Relaxed structures: I4/mmm Th2N2Te(103) on Pm-3m BaZrO3(110)

2 cells of Th2N2Te(103) on 3 of BaZrO3(110), with [010] along [001]; the film is strained by +2.4% and −0.9% in the plane and −0.2% along its normal. The learned potential PET-MAD placed the film on the substrate, for up to three pairs of terminations. DFT then relaxed up to 6 Å on each side of the interface, with the rest of the substrate held and the rest of the film rigid, and the same atoms of each slab alone.

The interface (21 Ba, 28 N, 63 O, 14 Te, 28 Th and 21 Zr atoms), relaxed in r2SCAN+rVV10:
175
Lattice="4.1947 0 0 0 17.7966 0 0 0 53.76" pbc="T T F"
O 2.1 4.788 6.612
O 2.1 10.72 6.612
O 2.1 16.652 6.612
Ba 0.002 0.053 7.606
O 0.003 2.797 7.554
Ba 0.002 5.985 7.606
O 0.003 8.73 7.554
Ba 0.002 11.918 7.606
O 0.003 14.662 7.554
Zr 2.099 3.191 7.678
Zr 2.099 9.123 7.678
Zr 2.099 15.055 7.678
O 2.098 1.334 9
O 2.098 7.266 9
O 2.098 13.198 9
O 2.096 4.259 9.326
O 2.096 10.191 9.326
O 2.096 16.123 9.326
Zr 2.097 0.036 10.61
O 0.001 5.914 10.608
Zr 2.097 5.969 10.61
O 0.001 11.846 10.608
Zr 2.097 11.901 10.61
O 0.001 17.779 10.608
Ba 0.001 2.973 10.656
Ba 0.001 8.905 10.656
Ba 0.001 14.838 10.656
O 2.097 1.483 12.108
O 2.097 4.449 12.108
O 2.097 7.415 12.108
O 2.097 10.381 12.108
O 2.097 13.348 12.108
O 2.097 16.314 12.108
Ba 0 0 13.591
O 0 2.966 13.591
Zr 2.097 2.966 13.591
Ba 0 5.932 13.591
O 0 8.898 13.591
Zr 2.097 8.898 13.591
Ba 0 11.864 13.591
O 0 14.831 13.591
Zr 2.097 14.831 13.591
O 2.097 1.483 15.074
O 2.097 4.449 15.074
O 2.097 7.415 15.074
O 2.097 10.381 15.074
O 2.097 13.348 15.074
O 2.097 16.314 15.074
O 0 0 16.557
Zr 2.097 0 16.557
Ba 0 2.966 16.557
O 0 5.932 16.557
Zr 2.097 5.932 16.557
Ba 0 8.898 16.557
O 0 11.864 16.557
Zr 2.097 11.864 16.557
Ba 0 14.831 16.557
O 2.097 1.483 18.04
O 2.097 4.449 18.04
O 2.097 7.415 18.04
O 2.097 10.381 18.04
O 2.097 13.348 18.04
O 2.097 16.314 18.04
Ba 0 0 19.523
O 0 2.966 19.523
Zr 2.097 2.966 19.523
Ba 0 5.932 19.523
O 0 8.898 19.523
Zr 2.097 8.898 19.523
Ba 0 11.864 19.523
O 0 14.831 19.523
Zr 2.097 14.831 19.523
O 2.097 1.483 21.006
O 2.097 4.449 21.006
O 2.097 7.415 21.006
O 2.097 10.381 21.006
O 2.097 13.348 21.006
O 2.097 16.314 21.006
O 0 0.021 22.447
Ba 4.194 14.818 22.417
Zr 2.097 0.013 22.467
Ba 4.194 2.963 22.496
O 0 5.957 22.498
Zr 2.097 5.957 22.516
Ba 0 8.898 22.541
O 0 11.834 22.459
Zr 2.097 11.815 22.484
O 2.097 16.208 23.828
O 2.098 10.231 23.88
O 2.097 1.513 23.951
O 2.099 4.502 24.018
O 2.097 13.207 24.032
O 2.097 7.361 24.15
O 4.194 14.722 25.19
Ba 0 5.851 25.286
Ba 4.194 11.937 25.285
Zr 2.096 14.903 25.304
Zr 2.097 2.852 25.475
O 0.001 3.079 25.472
Ba 4.193 17.701 25.631
Zr 2.097 8.999 25.684
O 0 8.632 25.794
O 2.096 10.935 26.445
O 2.096 16.337 26.632
O 2.102 1.54 26.892
N 2.097 8.554 27.782
Te 2.097 4.947 28.176
N 4.193 17.556 28.289
Th 4.194 7.921 28.539
Te 0.002 13.636 28.633
Th 4.191 1.946 28.694
Th 2.096 10.928 28.714
Th 2.095 16.808 28.849
N 0 9.979 29.376
N 2.095 1.185 29.622
N 4.192 2.601 30.983
N 2.096 11.364 31.019
Te 2.099 7.638 31.484
Th 4.192 4.778 31.631
Th 2.095 13.62 31.646
Th 4.193 10.589 31.736
Te 4.194 16.5 31.746
Th 2.095 1.757 31.757
N 2.095 4.027 32.39
N 4.193 12.794 32.414
N 4.192 5.293 33.902
N 2.095 14.191 33.902
Te 4.193 1.567 34.647
Th 0 7.489 34.607
Te 2.096 10.466 34.647
Th 2.098 16.387 34.607
Th 2.096 4.508 34.669
Th 4.193 13.406 34.669
N 2.092 6.708 35.372
N 4.189 15.606 35.372
N 4.192 8.073 36.882
N 2.095 16.971 36.882
Th 2.098 1.37 37.587
Te 4.193 4.347 37.627
Th 2.096 7.287 37.649
Th 0 10.269 37.587
Te 2.096 13.246 37.627
Th 4.193 16.186 37.649
N 4.189 0.589 38.352
N 2.092 9.488 38.352
N 2.095 1.954 39.862
N 4.192 10.853 39.862
Th 4.193 1.169 40.629
Th 2.098 4.15 40.567
Te 4.193 7.127 40.606
Th 2.096 10.067 40.629
Th 0 13.049 40.567
Te 2.096 16.026 40.606
N 4.189 3.369 41.332
N 2.092 12.268 41.332
N 2.097 4.729 42.812
N 4.194 13.627 42.812
Th 2.096 6.917 43.477
Th 4.193 15.815 43.477
Te 2.113 0.989 43.604
Th 4.19 3.9 43.596
Te 0.015 9.887 43.604
Th 2.093 12.798 43.596
N 4.193 6.152 44.261
N 2.095 15.05 44.261
N 2.096 7.462 45.779
N 4.193 16.36 45.779
Te 2.115 3.808 46.485
Th 4.189 6.629 46.474
Te 0.017 12.707 46.485
Th 2.091 15.527 46.474
Th 4.191 0.692 46.556
Th 2.094 9.59 46.556
N 0 8.858 47.204
N 2.097 17.757 47.204

The strained slab of I4/mmm Th2N2Te(103) alone (28 N, 14 Te and 28 Th atoms), relaxed in r2SCAN+rVV10:
70
Lattice="4.1947 0 0 0 17.7966 0 0 0 33.6" pbc="T T F"
N 2.092 8.602 7.259
N 4.19 17.5 7.259
Th 4.189 1.919 7.946
Te 2.092 4.756 7.92
Th 4.189 7.841 7.901
Th 2.092 10.818 7.946
Te 4.19 13.655 7.92
Th 2.091 16.739 7.901
N 2.092 1.08 8.648
N 4.19 9.978 8.648
N 4.189 2.4 10.176
N 2.092 11.298 10.176
Th 4.189 4.658 10.801
Te 2.093 7.587 10.816
Th 2.092 13.556 10.801
Te 4.192 16.485 10.816
Th 2.092 1.628 10.945
Th 4.189 10.527 10.945
N 2.092 3.844 11.596
N 4.189 12.743 11.596
N 4.188 5.221 13.084
N 2.091 14.12 13.084
Te 4.189 1.496 13.828
Th 4.191 7.417 13.788
Te 2.092 10.394 13.828
Th 2.094 16.315 13.788
Th 2.092 4.436 13.85
Th 4.189 13.334 13.85
N 2.088 6.636 14.553
N 4.186 15.534 14.553
N 4.188 8.001 16.064
N 2.091 16.899 16.064
Th 2.094 1.299 16.768
Te 4.189 4.276 16.808
Th 2.092 7.216 16.83
Th 4.191 10.197 16.768
Te 2.092 13.174 16.808
Th 4.189 16.114 16.83
N 4.186 0.518 17.533
N 2.088 9.416 17.533
N 2.091 1.883 19.044
N 4.188 10.781 19.044
Th 2.094 4.079 19.748
Th 4.191 12.977 19.748
Th 4.189 1.097 19.81
Te 4.189 7.056 19.788
Th 2.092 9.996 19.81
Te 2.092 15.954 19.788
N 4.186 3.297 20.513
N 2.088 12.196 20.513
N 2.093 4.657 21.993
N 4.19 13.555 21.993
Th 2.092 6.845 22.658
Th 4.189 15.743 22.658
Te 2.109 0.917 22.785
Th 4.186 3.828 22.777
Te 0.011 9.816 22.785
Th 2.089 12.726 22.777
N 4.189 6.08 23.442
N 2.091 14.978 23.442
N 2.092 7.391 24.96
N 4.189 16.289 24.96
Th 4.188 0.62 25.737
Te 2.111 3.736 25.667
Th 4.184 6.557 25.655
Th 2.09 9.518 25.737
Te 0.013 12.635 25.667
Th 2.087 15.455 25.655
N 4.19 8.787 26.385
N 2.093 17.685 26.385
